Relaxed structures from a DFT study of C on Ge's site in GeSi3 (P-4m2)

They can include metastable forms and reference structures, such as a clean host or a free molecule. Learned potentials proposed many of the starting structures, and made any amorphous part.

A periodic cell (CGe11Si36), relaxed in r2SCAN:
48
Lattice="-3.8855 -7.7711 -5.4926 3.8855 -7.7711 5.4926 -7.7711 3.8855 5.4926" pbc="T T T"
Si -5.787 -5.883 -2.834
Si -5.864 -3.928 -1.467
Si -1.983 -3.935 -1.47
Si -1.942 -11.609 -1.443
Si -5.849 -7.77 -1.42
Si -1.955 -7.787 -1.401
Ge -3.867 -11.657 0.007
Ge -3.918 -7.8 0.02
Ge 0.007 -7.774 0.018
Ge -7.867 -3.91 -0.04
Ge -3.922 -3.894 -0.024
Ge -0.029 -3.819 -0.014
Si -0.014 -13.902 1.153
Si -0.012 -1.641 1.156
Si -7.771 -5.82 1.397
Si -3.879 -5.833 1.391
Si 0.043 -5.81 1.446
Si -7.762 -1.975 1.38
Si -3.89 -1.949 1.393
Si -3.921 -9.748 1.454
Si 0.038 -9.733 1.451
Si -9.767 -5.774 2.659
Si -5.82 -5.825 2.741
Si -1.928 -5.82 2.743
Si -9.768 -2.021 2.651
Si -5.832 -1.955 2.744
Si -1.897 -1.884 2.658
Si -5.888 -9.764 2.833
Si -1.938 -9.716 2.752
Si -1.888 -3.842 4.032
Si -5.794 -7.768 4.08
Si -1.864 -7.765 4.088
Si -5.819 -3.89 4.092
Si -5.852 -0.005 4.075
Si -6.152 -11.658 4.309
Si 2.236 -7.756 4.325
Ge -7.747 -7.836 5.485
Ge -3.839 -7.775 5.498
C 3.875 -7.77 5.495
Ge 0.09 -7.744 5.536
Ge -3.848 -3.861 5.47
Ge -3.906 0.006 5.492
Si -3.874 -5.815 6.884
Si -3.881 -1.934 6.897
Si -0.042 -5.797 6.95
Si -5.765 -5.777 8.322
Si -2.01 -5.776 8.323
Si -5.764 -1.974 8.326

A periodic cell (CGe23Si72), relaxed in r2SCAN:
96
Lattice="7.7711 0 -10.9852 3.8855 11.6566 -5.4926 7.7711 3.8855 10.9852" pbc="T T T"
Si 9.726 7.814 -12.431
Si 9.697 11.658 -12.383
Si 13.615 11.669 -12.381
Ge 11.646 7.778 -11
Ge 11.655 11.66 -10.993
Si 7.765 1.639 -9.804
Si 7.77 5.771 -9.6
Si 11.647 5.826 -9.598
Si 11.641 9.716 -9.587
Si 7.728 9.723 -9.532
Si 15.572 13.629 -9.536
Si 9.66 1.883 -8.317
Si 9.705 5.816 -8.248
Si 9.7 9.703 -8.229
Si 13.585 9.714 -8.242
Si 5.842 3.84 -6.937
Si 9.676 3.845 -6.946
Si 5.819 7.76 -6.905
Si 9.716 7.75 -6.881
Si 13.593 7.771 -6.896
Si 9.63 11.655 -6.9
Si 13.563 11.655 -6.895
Si 5.517 11.658 -6.678
Ge 7.761 3.876 -5.505
Ge 11.635 3.86 -5.519
Ge 11.669 7.742 -5.463
Ge 7.761 7.77 -5.492
Ge 7.655 11.655 -5.491
Ge 11.599 11.658 -5.499
Ge 15.523 11.667 -5.5
Si 3.881 10.025 -4.307
Si 7.765 1.941 -4.089
Si 7.772 5.821 -4.098
Si 11.676 5.774 -4.061
Si 3.888 5.881 -4.111
Si 7.765 9.718 -4.09
Si 11.649 9.713 -4.095
Si 15.535 9.724 -4.096
Si 11.651 13.6 -4.092
Si 15.539 13.607 -4.089
Si 3.845 1.923 -4.049
Si 5.824 5.835 -2.758
Si 13.594 9.712 -2.751
Si 17.485 9.728 -2.759
Si 5.781 9.785 -2.821
Si 17.524 13.665 -2.818
Si 5.815 1.945 -2.745
Si 9.715 1.943 -2.742
Si 9.718 5.824 -2.747
Si 13.646 5.768 -2.682
Si 9.71 9.717 -2.749
Si 13.594 13.604 -2.748
Si 5.785 7.812 -1.465
Si 1.942 3.892 -1.414
Si 5.846 3.892 -1.404
Si 9.778 3.886 -1.405
Si 9.704 7.775 -1.409
Si 13.597 7.76 -1.417
Si 9.716 11.657 -1.399
Si 13.596 11.657 -1.409
Si 13.902 3.886 -1.182
Ge 3.89 3.877 -0.006
Ge 7.811 3.889 -0.004
Ge 11.759 3.884 -0.001
C 15.537 3.887 0.001
Ge 15.541 7.667 -0.014
Ge 7.737 7.792 -0.037
Ge 11.653 7.762 -0.007
Ge 7.79 11.678 0.03
Ge 11.659 11.656 0.004
Ge 15.536 11.658 -0.002
Si 3.878 1.934 1.404
Si 7.754 5.843 1.383
Si 11.653 5.819 1.4
Si 7.762 9.713 1.399
Si 11.646 9.705 1.397
Si 11.647 13.594 1.414
Si 5.824 1.94 2.744
Si 5.816 5.833 2.737
Si 9.701 5.835 2.733
Si 13.637 5.764 2.672
Si 9.705 9.713 2.746
Si 13.594 9.697 2.734
Si 13.533 13.641 2.825
Si 9.763 13.652 2.826
Si 5.82 3.886 4.08
Si 9.69 3.892 4.087
Si 9.705 7.77 4.087
Si 9.708 11.662 4.087
Ge 7.754 3.885 5.502
Ge 11.633 3.88 5.501
Ge 7.765 7.774 5.495
Ge 11.65 7.766 5.489
Ge 11.653 11.762 5.487
Si 7.766 5.831 6.903
Si 9.653 5.786 8.312

A periodic cell (CGe11Si36), relaxed in HSE06:
48
Lattice="-3.8855 -7.7711 -5.4926 3.8855 -7.7711 5.4926 -7.7711 3.8855 5.4926" pbc="T T T"
Si -5.794 -5.883 -2.829
Si -5.863 -3.925 -1.459
Si -1.981 -3.931 -1.46
Si -1.945 -11.613 -1.438
Si -5.846 -7.771 -1.416
Si -1.956 -7.785 -1.399
Ge -3.872 -11.653 0.005
Ge -3.916 -7.796 0.02
Ge 0.007 -7.773 0.011
Ge -7.864 -3.91 -0.031
Ge -3.921 -3.894 -0.021
Ge -0.023 -3.821 -0.014
Si -0.014 -13.9 1.159
Si -0.012 -1.642 1.159
Si -3.914 -9.745 1.448
Si 0.035 -9.73 1.443
Si -7.77 -5.824 1.394
Si -3.879 -5.832 1.39
Si 0.04 -5.813 1.439
Si -7.764 -1.97 1.378
Si -3.89 -1.948 1.39
Si -9.762 -5.774 2.664
Si -5.82 -5.825 2.742
Si -1.927 -5.821 2.744
Si -9.764 -2.016 2.657
Si -5.832 -1.953 2.741
Si -1.901 -1.885 2.662
Si -5.884 -9.76 2.828
Si -1.936 -9.716 2.754
Si -1.896 -3.845 4.038
Si -5.8 -7.768 4.083
Si -1.87 -7.765 4.093
Si -5.818 -3.888 4.091
Si -5.85 -0.005 4.077
Si -6.145 -11.659 4.308
Si 2.236 -7.758 4.322
Ge -7.75 -7.835 5.483
Ge -3.844 -7.773 5.497
C 3.877 -7.768 5.494
Ge 0.088 -7.749 5.532
Ge -3.854 -3.862 5.474
Ge -3.905 0.005 5.49
Si -3.873 -5.817 6.883
Si -0.039 -5.799 6.938
Si -3.88 -1.933 6.895
Si -5.767 -5.784 8.316
Si -2.006 -5.779 8.318
Si -5.764 -1.972 8.32

A periodic cell (CGe11Si36), relaxed in DD-RSH-CAM:
48
Lattice="-3.8855 -7.7711 -5.4926 3.8855 -7.7711 5.4926 -7.7711 3.8855 5.4926" pbc="T T T"
Si -5.787 -5.883 -2.834
Si -5.864 -3.928 -1.467
Si -1.983 -3.935 -1.47
Si -1.942 -11.609 -1.443
Si -5.849 -7.77 -1.42
Si -1.955 -7.787 -1.401
Ge -3.867 -11.657 0.007
Ge -3.918 -7.8 0.02
Ge 0.007 -7.774 0.018
Ge -7.867 -3.91 -0.04
Ge -3.922 -3.894 -0.024
Ge -0.029 -3.819 -0.014
Si -0.014 -13.902 1.153
Si -0.012 -1.641 1.156
Si -7.771 -5.82 1.397
Si -3.879 -5.833 1.391
Si 0.043 -5.81 1.446
Si -7.762 -1.975 1.38
Si -3.89 -1.949 1.393
Si -3.921 -9.748 1.454
Si 0.038 -9.733 1.451
Si -9.767 -5.774 2.659
Si -5.82 -5.825 2.741
Si -1.928 -5.82 2.743
Si -9.768 -2.021 2.651
Si -5.832 -1.955 2.744
Si -1.897 -1.884 2.658
Si -5.888 -9.764 2.833
Si -1.938 -9.716 2.752
Si -1.888 -3.842 4.032
Si -5.794 -7.768 4.08
Si -1.864 -7.765 4.088
Si -5.819 -3.89 4.092
Si -5.852 -0.005 4.075
Si -6.152 -11.658 4.309
Si 2.236 -7.756 4.325
Ge -7.747 -7.836 5.485
Ge -3.839 -7.775 5.498
C 3.875 -7.77 5.495
Ge 0.09 -7.744 5.536
Ge -3.848 -3.861 5.47
Ge -3.906 0.006 5.492
Si -3.874 -5.815 6.884
Si -3.881 -1.934 6.897
Si -0.042 -5.797 6.95
Si -5.765 -5.777 8.322
Si -2.01 -5.776 8.323
Si -5.764 -1.974 8.326
